Relaxed structures from a DFT study of an adlayer of Cp on Al/Ir-terminated IrAl(110)

They can include metastable forms and reference structures, such as a clean host or a free molecule. Learned potentials proposed many of the starting structures, and made any amorphous part.

A slab (Al56C35H35Ir56), relaxed in rev-vdW-DF2 with the first 56 atoms held:
182
Lattice="14.7277 0 0 -4.9092 12.1497 0 0 0 25" pbc="T T F"
Al 3.682 0 6
Al 11.046 0 6
Ir 1.227 0.868 6
Ir 8.591 0.868 6
Al 6.137 1.736 6
Al 13.5 1.736 6
Ir 3.682 2.603 6
Ir 11.046 2.603 6
Al 1.227 3.471 6
Al 8.591 3.471 6
Ir -1.227 4.339 6
Ir 6.137 4.339 6
Al 3.682 5.207 6
Al 11.046 5.207 6
Ir 1.227 6.075 6
Ir 8.591 6.075 6
Al -1.227 6.943 6
Al 6.137 6.943 6
Ir 3.682 7.811 6
Ir 11.046 7.811 6
Al 1.227 8.678 6
Al 8.591 8.678 6
Ir -1.227 9.546 6
Ir 6.137 9.546 6
Al -3.682 10.414 6
Al 3.682 10.414 6
Ir 1.227 11.282 6
Ir 8.591 11.282 6
Al 0 0 8.126
Al 7.364 0 8.126
Ir 4.909 0.868 8.126
Ir 12.273 0.868 8.126
Al 2.455 1.736 8.126
Al 9.819 1.736 8.126
Ir 0 2.603 8.126
Ir 7.364 2.603 8.126
Al 4.909 3.471 8.126
Al 12.273 3.471 8.126
Ir 2.455 4.339 8.126
Ir 9.819 4.339 8.126
Al 0 5.207 8.126
Al 7.364 5.207 8.126
Ir -2.455 6.075 8.126
Ir 4.909 6.075 8.126
Al 2.455 6.943 8.126
Al 9.819 6.943 8.126
Ir 0 7.811 8.126
Ir 7.364 7.811 8.126
Al -2.455 8.678 8.126
Al 4.909 8.678 8.126
Ir 2.455 9.546 8.126
Ir 9.819 9.546 8.126
Al 0 10.414 8.126
Al 7.364 10.414 8.126
Ir -2.455 11.282 8.126
Ir 4.909 11.282 8.126
Al 11.041 0.007 10.247
Ir 3.683 2.586 10.244
Ir 11.044 2.611 10.191
Ir -1.226 4.342 10.228
Ir 6.131 4.346 10.235
Ir 1.228 6.065 10.199
Ir 8.597 6.092 10.249
Ir 3.689 7.795 10.203
Ir 11.036 7.804 10.249
Ir -1.223 9.549 10.189
Ir 6.142 9.536 10.206
Al -3.698 10.415 10.241
Ir 1.246 11.28 10.248
Ir 8.588 11.282 10.188
Al 3.675 0.002 10.263
Ir 1.235 0.88 10.268
Ir 8.57 0.867 10.266
Al 6.141 1.731 10.314
Al 13.503 1.737 10.264
Al 1.22 3.448 10.313
Al 8.591 3.471 10.261
Al 3.68 5.191 10.26
Al 11.057 5.228 10.291
Al -1.218 6.944 10.253
Al 6.132 6.934 10.268
Al 1.251 8.685 10.253
Al 8.59 8.668 10.266
Al 3.679 10.42 10.269
Ir 12.309 0.828 12.334
Al 12.232 3.52 12.323
Ir 9.852 4.255 12.342
Al 7.326 5.251 12.313
Al 2.408 6.974 12.309
Ir 0.029 7.796 12.329
Al 4.958 8.622 12.307
Al -2.468 8.704 12.279
Al 0.054 10.347 12.313
Al 7.35 10.468 12.322
Ir -2.456 11.235 12.333
Ir 4.916 11.257 12.342
Ir 4.84 0.796 12.38
Al 9.871 1.7 12.354
Ir -0.103 2.541 12.443
Ir 7.436 2.655 12.436
Al 4.915 3.399 12.378
Ir 2.497 4.344 12.357
Al 0.08 5.171 12.396
Ir 4.86 6.026 12.43
Ir -2.311 6.098 12.41
Ir 7.389 7.816 12.385
Ir 2.558 9.521 12.391
Ir 9.753 9.559 12.362
Al 9.822 12.116 12.358
Al 7.312 0.093 12.636
Al 9.925 6.835 12.594
Al 2.369 1.835 12.694
C 13.242 2.667 14.247
C 7.772 3.972 14.239
C 3.489 6.082 14.261
C -1.942 7.329 14.297
C -1.595 11.008 14.336
C -0.344 11.825 14.344
H 12.795 3.655 14.432
H 7.008 4.744 14.412
H 2.88 6.985 14.425
C 7.593 8.673 14.398
C 9.952 8.91 14.435
C 3.676 9.437 14.371
C 8.719 9.655 14.361
C 4.808 10.411 14.356
C 4.245 11.731 14.416
C -2.706 11.927 14.424
C 4.175 1.062 14.475
C 12.37 1.473 14.47
C 9.211 4.317 14.463
C 2.831 4.777 14.545
C 8.177 7.362 14.466
C 9.664 7.446 14.549
C -0.511 7.732 14.468
C 2.449 10.204 14.472
C 2.693 1.174 14.588
H -2.724 8.043 14.561
C 2.765 11.667 14.562
C -2.066 5.952 14.721
C 4.856 6.017 14.741
H 9.728 0.396 14.848
H 11.338 1.684 14.759
C -0.186 2.363 14.801
C 7.55 2.664 14.804
H 9.424 5.33 14.793
H -1.617 10.029 14.816
H 8.621 10.651 14.787
H 0.555 11.46 14.827
H 1.802 4.807 14.907
H 3.795 8.478 14.879
H -0.317 8.723 14.889
H 10.807 9.362 14.944
H 5.742 10.205 14.867
H -3.656 11.612 14.854
H 4.817 1.77 14.992
H 0.56 3.113 15.05
H 11.714 5.515 15.033
H 7.641 6.549 14.955
H 5.437 6.902 15.001
H 6.683 8.881 14.953
H 1.593 9.773 14.996
H 6.566 2.284 15.063
C 0.093 6.624 15.205
C -0.797 5.596 15.349
H 7.256 0.062 15.419
C 13.123 0.645 15.404
H 2.299 1.729 15.445
C 9.693 3.288 15.382
C 3.789 4.075 15.398
H 10.113 6.947 15.419
C 4.948 4.789 15.52
C -0.346 1.152 15.587
C 8.726 2.346 15.594
H 1.106 6.649 15.604
H 3.575 3.149 15.921
H 10.67 3.321 15.866
H -0.611 4.663 15.875
H 7.788 11.938 15.926
H 5.802 4.506 16.134
H 0.414 0.749 16.254
H 8.794 1.5 16.275

A slab (Al56C35H35Ir56), relaxed in rev-vdW-DF2 with the first 56 atoms held:
182
Lattice="14.7277 0 0 -4.9092 12.1497 0 0 0 25" pbc="T T F"
Al 3.682 0 6
Al 11.046 0 6
Ir 1.227 0.868 6
Ir 8.591 0.868 6
Al 6.137 1.736 6
Al 13.5 1.736 6
Ir 3.682 2.603 6
Ir 11.046 2.603 6
Al 1.227 3.471 6
Al 8.591 3.471 6
Ir -1.227 4.339 6
Ir 6.137 4.339 6
Al 3.682 5.207 6
Al 11.046 5.207 6
Ir 1.227 6.075 6
Ir 8.591 6.075 6
Al -1.227 6.943 6
Al 6.137 6.943 6
Ir 3.682 7.811 6
Ir 11.046 7.811 6
Al 1.227 8.678 6
Al 8.591 8.678 6
Ir -1.227 9.546 6
Ir 6.137 9.546 6
Al -3.682 10.414 6
Al 3.682 10.414 6
Ir 1.227 11.282 6
Ir 8.591 11.282 6
Al 0 0 8.126
Al 7.364 0 8.126
Ir 4.909 0.868 8.126
Ir 12.273 0.868 8.126
Al 2.455 1.736 8.126
Al 9.819 1.736 8.126
Ir 0 2.603 8.126
Ir 7.364 2.603 8.126
Al 4.909 3.471 8.126
Al 12.273 3.471 8.126
Ir 2.455 4.339 8.126
Ir 9.819 4.339 8.126
Al 0 5.207 8.126
Al 7.364 5.207 8.126
Ir -2.455 6.075 8.126
Ir 4.909 6.075 8.126
Al 2.455 6.943 8.126
Al 9.819 6.943 8.126
Ir 0 7.811 8.126
Ir 7.364 7.811 8.126
Al -2.455 8.678 8.126
Al 4.909 8.678 8.126
Ir 2.455 9.546 8.126
Ir 9.819 9.546 8.126
Al 0 10.414 8.126
Al 7.364 10.414 8.126
Ir -2.455 11.282 8.126
Ir 4.909 11.282 8.126
Al 11.041 0.01 10.242
Ir 3.675 2.587 10.245
Ir 11.042 2.611 10.186
Ir -1.23 4.344 10.224
Ir 6.139 4.327 10.203
Ir 1.241 6.069 10.238
Ir 8.602 6.096 10.239
Al 6.136 6.936 10.248
Ir 3.686 7.788 10.237
Ir 11.033 7.809 10.246
Ir -1.223 9.549 10.191
Ir 6.141 9.541 10.206
Al -3.699 10.416 10.238
Ir 1.239 11.281 10.247
Ir 8.587 11.286 10.187
Al 3.675 0.001 10.261
Ir 1.232 0.884 10.267
Ir 8.568 0.868 10.264
Al 6.14 1.724 10.305
Al 13.501 1.74 10.26
Al 1.217 3.458 10.304
Al 8.592 3.468 10.255
Al 3.673 5.202 10.264
Al 11.055 5.231 10.282
Al -1.212 6.947 10.252
Al 1.256 8.664 10.285
Al 8.589 8.673 10.263
Al 3.679 10.416 10.262
Ir 12.307 0.836 12.328
Al 9.869 1.705 12.347
Al 4.936 3.402 12.32
Al 12.232 3.52 12.317
Ir 9.859 4.259 12.33
Al 7.349 5.254 12.269
Ir -0.016 7.803 12.347
Al 4.94 8.618 12.307
Al -2.483 8.709 12.278
Al 0.046 10.352 12.317
Al 7.341 10.473 12.321
Ir -2.467 11.242 12.331
Ir 4.918 11.275 12.333
Ir 4.829 0.809 12.386
Ir -0.108 2.548 12.44
Ir 7.435 2.67 12.437
Ir 2.476 4.37 12.367
Al 0.055 5.187 12.37
Ir 4.913 6.007 12.367
Ir -2.337 6.087 12.396
Ir 7.38 7.822 12.374
Ir 2.548 9.564 12.38
Ir 9.746 9.564 12.361
Al 9.812 12.12 12.356
Al 7.302 0.103 12.61
Al 9.905 6.846 12.597
Al 2.343 1.809 12.658
Al 2.371 7.028 12.696
C 13.228 2.694 14.236
C 7.835 4.023 14.212
C -2.024 7.352 14.248
C 3.446 4.185 14.347
C 4.715 4.964 14.338
C 8.677 9.682 14.346
C -1.617 11.009 14.335
C -0.364 11.824 14.346
H 12.785 3.686 14.414
H 7.15 4.869 14.364
C 7.543 8.708 14.377
C 9.905 8.926 14.434
C 3.678 9.521 14.368
C 4.802 10.499 14.362
C 4.222 11.812 14.409
C -2.727 11.931 14.414
C 4.161 1.062 14.475
C 12.353 1.499 14.457
C 9.274 4.31 14.467
C 2.364 5.127 14.476
C 4.368 6.366 14.458
C 8.113 7.39 14.452
C -0.596 7.698 14.531
H -2.779 8.115 14.455
C 2.446 10.268 14.469
C 2.674 1.179 14.576
C 2.888 6.515 14.608
C 9.604 7.461 14.551
C 2.745 11.73 14.551
H 11.322 1.716 14.743
C -2.25 6 14.72
H 9.692 0.495 14.823
C -0.207 2.394 14.804
C 7.527 2.744 14.808
H 3.401 3.218 14.832
H 9.509 5.325 14.779
H 3.778 8.555 14.849
H -1.641 10.031 14.816
H 8.585 10.678 14.772
H 0.531 11.456 14.834
H -3.678 11.623 14.848
H 5.579 4.54 14.851
H 1.426 4.846 14.946
H -0.376 8.707 14.894
H 6.626 8.927 14.915
H 5.734 10.305 14.881
H 4.803 1.75 15.025
H 11.493 5.604 14.95
H 7.566 6.598 14.964
H 5.06 7.049 14.958
H 10.752 9.371 14.962
H 1.594 9.819 14.984
H 6.522 2.415 15.056
H 0.524 3.152 15.073
H 7.211 0.146 15.378
C 13.101 0.675 15.399
C 9.689 3.282 15.418
C -0.142 6.625 15.408
H 2.291 1.717 15.453
C -1.081 5.637 15.5
H 10.024 6.989 15.451
H 2.545 7.091 15.477
C -0.37 1.184 15.591
C 8.672 2.391 15.627
H 10.651 3.282 15.931
H 7.765 11.966 15.918
H 0.796 6.642 15.953
H -0.994 4.732 16.099
H 0.386 0.781 16.261
H 8.688 1.555 16.323

A slab (Al56C35H35Ir56), relaxed in rev-vdW-DF2 with the first 56 atoms held:
182
Lattice="14.7277 0 0 -4.9092 12.1497 0 0 0 25" pbc="T T F"
Al 3.682 0 6
Al 11.046 0 6
Ir 1.227 0.868 6
Ir 8.591 0.868 6
Al 6.137 1.736 6
Al 13.5 1.736 6
Ir 3.682 2.603 6
Ir 11.046 2.603 6
Al 1.227 3.471 6
Al 8.591 3.471 6
Ir -1.227 4.339 6
Ir 6.137 4.339 6
Al 3.682 5.207 6
Al 11.046 5.207 6
Ir 1.227 6.075 6
Ir 8.591 6.075 6
Al -1.227 6.943 6
Al 6.137 6.943 6
Ir 3.682 7.811 6
Ir 11.046 7.811 6
Al 1.227 8.678 6
Al 8.591 8.678 6
Ir -1.227 9.546 6
Ir 6.137 9.546 6
Al -3.682 10.414 6
Al 3.682 10.414 6
Ir 1.227 11.282 6
Ir 8.591 11.282 6
Al 0 0 8.126
Al 7.364 0 8.126
Ir 4.909 0.868 8.126
Ir 12.273 0.868 8.126
Al 2.455 1.736 8.126
Al 9.819 1.736 8.126
Ir 0 2.603 8.126
Ir 7.364 2.603 8.126
Al 4.909 3.471 8.126
Al 12.273 3.471 8.126
Ir 2.455 4.339 8.126
Ir 9.819 4.339 8.126
Al 0 5.207 8.126
Al 7.364 5.207 8.126
Ir -2.455 6.075 8.126
Ir 4.909 6.075 8.126
Al 2.455 6.943 8.126
Al 9.819 6.943 8.126
Ir 0 7.811 8.126
Ir 7.364 7.811 8.126
Al -2.455 8.678 8.126
Al 4.909 8.678 8.126
Ir 2.455 9.546 8.126
Ir 9.819 9.546 8.126
Al 0 10.414 8.126
Al 7.364 10.414 8.126
Ir -2.455 11.282 8.126
Ir 4.909 11.282 8.126
Ir 1.224 0.878 10.236
Ir 8.597 0.852 10.205
Ir 3.683 2.622 10.244
Ir 11.039 2.616 10.223
Ir -1.222 4.329 10.212
Ir 6.129 4.339 10.241
Ir 1.226 6.081 10.234
Ir 8.589 6.083 10.236
Ir 3.684 7.803 10.208
Ir 11.048 7.81 10.2
Ir -1.231 9.545 10.238
Ir 6.139 9.551 10.235
Ir 1.227 11.274 10.202
Ir 8.591 11.283 10.199
Al 3.683 0.004 10.265
Al 6.135 1.746 10.286
Al 13.499 1.735 10.263
Al 1.218 3.473 10.288
Al 8.593 3.473 10.264
Al 3.691 5.2 10.269
Al 11.037 5.207 10.276
Al -1.22 6.944 10.271
Al 6.146 6.955 10.275
Al 1.215 8.67 10.291
Al 8.595 8.681 10.266
Al -3.669 10.429 10.273
Al 3.675 10.405 10.27
Al 6.114 12.139 10.273
Al 7.336 0.041 12.334
Ir 4.921 0.769 12.345
Ir 12.306 0.823 12.33
Al 2.433 1.77 12.319
Al 12.251 3.516 12.337
Al 7.356 5.237 12.316
Ir -2.399 6.054 12.347
Al -2.484 8.711 12.34
Ir 9.846 9.495 12.341
Al 7.344 10.458 12.339
Al 9.865 1.665 12.369
Ir -0.056 2.521 12.443
Ir 7.481 2.573 12.352
Ir 9.818 4.287 12.431
Ir 2.492 4.369 12.385
Al 0.023 5.138 12.381
Ir 4.913 6.053 12.361
Al 9.892 6.909 12.378
Al 2.432 6.982 12.37
Ir 7.453 7.84 12.44
Al 4.933 8.612 12.372
Ir 2.503 9.503 12.368
Al 0.067 10.36 12.394
Ir 4.858 11.191 12.435
Ir -2.383 11.292 12.424
Al 9.833 12.069 12.376
Ir -0.046 7.735 12.454
Al 5.025 3.328 12.639
C 2.84 0.357 14.292
C 13.304 2.582 14.283
C 8.517 4.354 14.275
C -1.351 7.802 14.299
C 7.833 9.143 14.291
C 3.54 11.303 14.278
H 7.972 0.13 14.446
C 5.121 5.296 14.447
C 2.76 5.375 14.365
C 4.004 6.202 14.362
C 4.268 0.764 14.458
H 2.051 1.085 14.514
C 12.509 1.337 14.464
C 7.797 3.067 14.518
H 12.816 3.548 14.477
C 3.159 3.99 14.466
H 7.989 5.3 14.458
C -2.162 6.563 14.509
H -1.844 8.767 14.486
C 9.274 9.483 14.479
H 7.071 9.907 14.501
C 2.727 10.076 14.526
C 4.646 3.894 14.576
C 9.876 4.205 14.749
H 11.483 1.462 14.811
H 4.452 1.763 14.844
C -0.088 2.336 14.777
H 1.843 5.755 14.802
H 11.539 6.712 14.847
H 4.023 7.193 14.801
C -0.025 7.555 14.822
C 7.633 7.788 14.754
C -2.189 11.141 14.752
C 4.878 11.057 14.773
H 6.777 3.131 14.897
H 6.053 5.594 14.925
H 1.699 10.223 14.857
H 9.499 10.484 14.85
H 2.532 3.255 14.971
H 10.517 5.044 15.007
H 5.568 11.854 15.043
H 0.562 3.147 15.105
H 6.657 7.437 15.088
H 0.682 8.34 15.082
H -3.135 10.697 15.059
C -0.036 11.831 15.226
C 13.365 0.47 15.266
C 9.812 8.371 15.259
C -0.131 1.041 15.449
C 8.724 2.297 15.354
C -1.333 5.73 15.376
C 8.869 7.392 15.422
C 3.565 9.262 15.397
C -0.924 10.803 15.397
C 9.912 2.962 15.497
H 5.006 3.386 15.482
C 4.816 9.808 15.521
C -0.105 6.305 15.562
H 0.974 11.884 15.629
H 10.818 8.364 15.677
H 8.124 11.67 15.684
H 8.473 1.365 15.859
H -1.672 4.823 15.875
H 3.2 8.383 15.927
H -0.737 9.883 15.947
H 0.688 0.61 16.023
H 9.002 6.468 15.982
H 10.743 2.659 16.131
H 5.63 9.405 16.122
H 0.666 5.924 16.23

A slab (Al56C40H40Ir56), relaxed in rev-vdW-DF2 with the first 56 atoms held:
192
Lattice="14.7277 0 0 -4.9092 12.1497 0 0 0 25" pbc="T T F"
Al 3.682 0 6
Al 11.046 0 6
Ir 1.227 0.868 6
Ir 8.591 0.868 6
Al 6.137 1.736 6
Al 13.5 1.736 6
Ir 3.682 2.603 6
Ir 11.046 2.603 6
Al 1.227 3.471 6
Al 8.591 3.471 6
Ir -1.227 4.339 6
Ir 6.137 4.339 6
Al 3.682 5.207 6
Al 11.046 5.207 6
Ir 1.227 6.075 6
Ir 8.591 6.075 6
Al -1.227 6.943 6
Al 6.137 6.943 6
Ir 3.682 7.811 6
Ir 11.046 7.811 6
Al 1.227 8.678 6
Al 8.591 8.678 6
Ir -1.227 9.546 6
Ir 6.137 9.546 6
Al -3.682 10.414 6
Al 3.682 10.414 6
Ir 1.227 11.282 6
Ir 8.591 11.282 6
Al 0 0 8.126
Al 7.364 0 8.126
Ir 4.909 0.868 8.126
Ir 12.273 0.868 8.126
Al 2.455 1.736 8.126
Al 9.819 1.736 8.126
Ir 0 2.603 8.126
Ir 7.364 2.603 8.126
Al 4.909 3.471 8.126
Al 12.273 3.471 8.126
Ir 2.455 4.339 8.126
Ir 9.819 4.339 8.126
Al 0 5.207 8.126
Al 7.364 5.207 8.126
Ir -2.455 6.075 8.126
Ir 4.909 6.075 8.126
Al 2.455 6.943 8.126
Al 9.819 6.943 8.126
Ir 0 7.811 8.126
Ir 7.364 7.811 8.126
Al -2.455 8.678 8.126
Al 4.909 8.678 8.126
Ir 2.455 9.546 8.126
Ir 9.819 9.546 8.126
Al 0 10.414 8.126
Al 7.364 10.414 8.126
Ir -2.455 11.282 8.126
Ir 4.909 11.282 8.126
Ir 1.21 0.882 10.207
Ir 8.577 0.88 10.21
Ir 3.693 2.593 10.177
Ir -1.238 4.33 10.245
Ir 6.14 4.336 10.211
Al 3.689 5.21 10.242
Ir 1.211 6.09 10.197
Ir 8.612 6.052 10.183
Al 6.137 6.944 10.249
Ir 3.688 7.806 10.203
Ir 11.055 7.811 10.196
Ir -1.211 9.545 10.249
Ir 6.119 9.581 10.24
Ir 1.222 11.278 10.243
Ir 8.588 11.273 10.245
Al 3.685 -0.001 10.259
Al 6.143 1.742 10.299
Al 13.493 1.737 10.321
Ir 11.053 2.603 10.251
Al 1.212 3.471 10.251
Al 8.582 3.465 10.281
Al 11.057 5.198 10.259
Al -1.221 6.945 10.258
Al 1.223 8.68 10.279
Al 8.598 8.685 10.267
Al -3.68 10.415 10.285
Al 3.668 10.413 10.262
Al 6.132 12.147 10.275
Ir 2.473 4.342 12.218
Ir 7.377 7.747 12.232
Ir 4.861 0.88 12.347
Ir 9.844 4.369 12.334
Ir 12.269 6.068 12.32
Ir -2.422 11.334 12.324
Al 7.338 0.015 12.375
Ir 12.219 0.774 12.387
Al 2.471 1.763 12.363
Al 9.77 1.768 12.359
Ir 0.07 2.584 12.414
Ir 7.357 2.614 12.447
Al 4.885 3.474 12.362
Al -0.006 5.175 12.393
Al 7.378 5.19 12.36
Ir 4.915 6.071 12.391
Al 2.508 6.9 12.367
Al 9.815 6.964 12.368
Ir 0.042 7.773 12.373
Al -2.433 8.675 12.377
Al 4.917 8.655 12.374
Ir 2.45 9.489 12.362
Ir 9.878 9.496 12.396
Ir 4.862 11.313 12.357
Al -4.899 12.137 12.377
Al 12.364 3.357 12.631
Al 7.417 10.281 12.555
Al 0 10.445 12.602
C 10.042 5.407 14.319
C 11.273 6.255 14.309
H -1.89 10.995 14.329
C 10.032 0.017 14.394
C 11.313 0.789 14.41
C 10.463 4.03 14.43
C 12.403 5.37 14.432
C 1.01 7.631 14.391
C 2.236 8.484 14.372
C 5.448 10.763 14.439
C 4.209 0.75 14.549
H 1.147 2.207 14.549
C 11.935 3.968 14.535
C -0.133 8.508 14.479
C 1.808 9.859 14.469
C 6.917 10.593 14.538
C 7.468 11.965 14.457
C -1.936 12.086 14.543
H 5.955 2.84 14.574
H 1.568 4.762 14.579
C 5.062 5.984 14.609
C 0.32 9.927 14.577
H 5.147 0.205 14.691
C 7.041 2.707 14.683
C 0.293 2.9 14.652
H 5.911 5.289 14.665
H 11.281 7.25 14.747
C 9.886 9.36 14.678
H 9.44 10.367 14.698
H 9.129 5.78 14.774
H 3.168 8.127 14.81
H 13.352 0.034 14.888
H 9.141 0.446 14.853
H 11.379 1.734 14.947
H 9.821 3.298 14.917
H -1.398 5.683 14.911
H 1.031 6.644 14.852
H 8.035 8.067 14.882
H 4.774 10.027 14.884
H -1.064 8.188 14.954
H 2.443 10.604 14.955
H 6.985 0.48 15.148
C 0.798 4.207 15.116
H 6.198 7.902 15.065
H 3.513 4.432 15.186
H 12.363 3.379 15.346
C 5.382 7.238 15.33
C 8.997 8.354 15.298
H 7.314 9.943 15.321
H 7.497 4.837 15.389
C 3.944 5.41 15.385
H -0.075 10.487 15.434
C 2.093 0.471 15.493
C 7.308 1.472 15.456
C 3.966 1.774 15.55
H -2.818 10.029 15.512
C 7.565 3.768 15.575
C -3.66 9.351 15.572
H 1.112 0.071 15.747
C -0.5 2.422 15.794
H 13.735 1.459 15.871
H 4.69 2.503 15.905
C 2.714 1.589 16.11
C 0.337 4.469 16.383
C 3.654 6.226 16.444
C 4.551 7.363 16.412
C 9.568 7.853 16.438
C 7.925 1.777 16.636
C 10.85 8.488 16.617
C 8.078 3.214 16.712
C -0.454 3.344 16.81
H 2.269 2.195 16.899
H 0.563 5.347 16.989
H 9.135 7.099 17.096
H 4.564 8.174 17.141
H 2.903 6.04 17.211
H 8.231 1.068 17.406
H -3.201 8.321 17.456
H 8.51 3.759 17.552
H -0.918 3.236 17.79

A slab (Al56C40H40Ir56), relaxed in rev-vdW-DF2 with the first 56 atoms held:
192
Lattice="14.7277 0 0 -4.9092 12.1497 0 0 0 25" pbc="T T F"
Al 3.682 0 6
Al 11.046 0 6
Ir 1.227 0.868 6
Ir 8.591 0.868 6
Al 6.137 1.736 6
Al 13.5 1.736 6
Ir 3.682 2.603 6
Ir 11.046 2.603 6
Al 1.227 3.471 6
Al 8.591 3.471 6
Ir -1.227 4.339 6
Ir 6.137 4.339 6
Al 3.682 5.207 6
Al 11.046 5.207 6
Ir 1.227 6.075 6
Ir 8.591 6.075 6
Al -1.227 6.943 6
Al 6.137 6.943 6
Ir 3.682 7.811 6
Ir 11.046 7.811 6
Al 1.227 8.678 6
Al 8.591 8.678 6
Ir -1.227 9.546 6
Ir 6.137 9.546 6
Al -3.682 10.414 6
Al 3.682 10.414 6
Ir 1.227 11.282 6
Ir 8.591 11.282 6
Al 0 0 8.126
Al 7.364 0 8.126
Ir 4.909 0.868 8.126
Ir 12.273 0.868 8.126
Al 2.455 1.736 8.126
Al 9.819 1.736 8.126
Ir 0 2.603 8.126
Ir 7.364 2.603 8.126
Al 4.909 3.471 8.126
Al 12.273 3.471 8.126
Ir 2.455 4.339 8.126
Ir 9.819 4.339 8.126
Al 0 5.207 8.126
Al 7.364 5.207 8.126
Ir -2.455 6.075 8.126
Ir 4.909 6.075 8.126
Al 2.455 6.943 8.126
Al 9.819 6.943 8.126
Ir 0 7.811 8.126
Ir 7.364 7.811 8.126
Al -2.455 8.678 8.126
Al 4.909 8.678 8.126
Ir 2.455 9.546 8.126
Ir 9.819 9.546 8.126
Al 0 10.414 8.126
Al 7.364 10.414 8.126
Ir -2.455 11.282 8.126
Ir 4.909 11.282 8.126
Ir 1.226 0.861 10.2
Ir 8.586 0.864 10.22
Ir 3.686 2.608 10.194
Ir 11.041 2.615 10.236
Ir 6.136 4.335 10.211
Ir 8.601 6.054 10.188
Ir 3.693 7.81 10.212
Ir 11.046 7.814 10.199
Ir -1.233 9.539 10.224
Ir 6.11 9.575 10.217
Ir 1.234 11.292 10.201
Ir 8.597 11.268 10.207
Al 3.679 0.001 10.256
Al 11.045 0.004 10.269
Al 6.131 1.737 10.302
Al 13.495 1.741 10.27
Al 1.216 3.482 10.257
Al 8.568 3.455 10.264
Ir -1.23 4.341 10.292
Al 3.7 5.22 10.274
Al 11.053 5.195 10.257
Ir 1.224 6.073 10.258
Al -1.216 6.938 10.303
Al 6.137 6.948 10.262
Al 1.232 8.672 10.272
Al 8.592 8.682 10.253
Al -3.688 10.41 10.296
Al 3.688 10.425 10.289
Ir 7.366 7.814 12.245
Ir 12.291 0.785 12.331
Al 2.46 1.731 12.341
Al 9.77 1.76 12.337
Ir 0.049 2.59 12.337
Ir 2.462 4.322 12.321
Ir 9.79 4.331 12.316
Al 7.357 5.187 12.343
Ir 12.177 6.085 12.347
Al 2.503 6.922 12.347
Al 0.024 10.446 12.325
Ir 4.837 0.864 12.369
Ir 7.319 2.597 12.429
Al 4.9 3.508 12.359
Ir 4.959 6.134 12.425
Al 9.776 6.984 12.36
Ir 0.009 7.917 12.419
Al -2.474 8.685 12.391
Al 4.894 8.698 12.415
Ir 9.802 9.518 12.409
Ir 2.418 9.573 12.359
Al 7.384 10.376 12.436
Ir -2.427 11.322 12.367
Ir 4.96 11.294 12.421
Al 2.446 12.147 12.385
Al 9.814 12.129 12.377
Al -0.08 5.291 12.625
Al 12.313 3.363 12.654
C 10.283 0.383 14.285
C 1.113 2.423 14.29
C 2.335 3.284 14.287
C 9.823 5.293 14.303
C 10.998 6.212 14.284
C 1.255 7.821 14.298
H -1.837 10.718 14.278
C -0.026 3.29 14.426
C 10.33 3.944 14.408
C 1.89 4.65 14.402
C 12.183 5.402 14.422
C 11.723 0.726 14.456
H 9.512 1.121 14.548
H 6.013 2.424 14.532
C 0.408 4.721 14.548
C 2.094 9.043 14.503
H 0.326 11.998 14.523
C 4.301 0.415 14.626
C 11.81 3.96 14.56
C 5.411 6.198 14.635
H 6.515 6.18 14.604
H 1.707 6.858 14.552
C 9.696 9.285 14.649
H 9.356 10.334 14.65
C -1.87 11.797 14.582
H 1.129 1.435 14.742
C 7.103 2.414 14.677
H 3.26 2.935 14.742
H 10.958 7.201 14.734
C 5.182 11.162 14.703
H 8.887 5.62 14.751
C -0.081 8.121 14.757
H 7.659 8.286 14.793
H 7.328 0.164 14.897
H 11.941 1.706 14.88
H -0.906 2.92 14.937
H 9.729 3.176 14.887
H 2.553 5.352 14.902
H 3.095 8.856 14.898
H -1.691 5.785 14.97
H -0.812 7.367 15.036
H 5.28 8.436 15.011
H 4.221 10.778 15.046
C 8.659 8.392 15.216
C 7.377 11.725 15.166
C 7.5 1.15 15.328
H 5.03 4.067 15.335
C 4.963 7.439 15.312
C 1.244 9.927 15.3
C 6.443 10.736 15.307
C -0.011 9.399 15.44
H 12.15 3.505 15.504
C 4.861 5.129 15.489
H 0.073 5.239 15.458
H -2.965 9.673 15.525
H 7.308 4.498 15.572
C 10.824 9.135 15.587
H 8.394 11.704 15.56
C 2.284 0.008 15.721
C 7.506 3.435 15.664
C 4.226 1.211 15.827
H 6.597 9.793 15.825
H 1.581 10.849 15.77
H -0.822 9.841 16.015
H -3.591 11.739 16.004
H 5.029 1.825 16.233
C 4.218 7.122 16.414
C 9.12 7.817 16.373
C 3.02 0.95 16.474
C 8.072 1.4 16.544
C 4.16 5.679 16.525
C 10.459 8.296 16.613
C 8.066 2.832 16.757
H 8.567 7.131 17.015
H 3.755 7.824 17.109
H 8.464 0.658 17.241
H 3.642 5.129 17.312
H 2.705 1.38 17.424
H 11.077 8.034 17.473
H 8.428 3.336 17.652
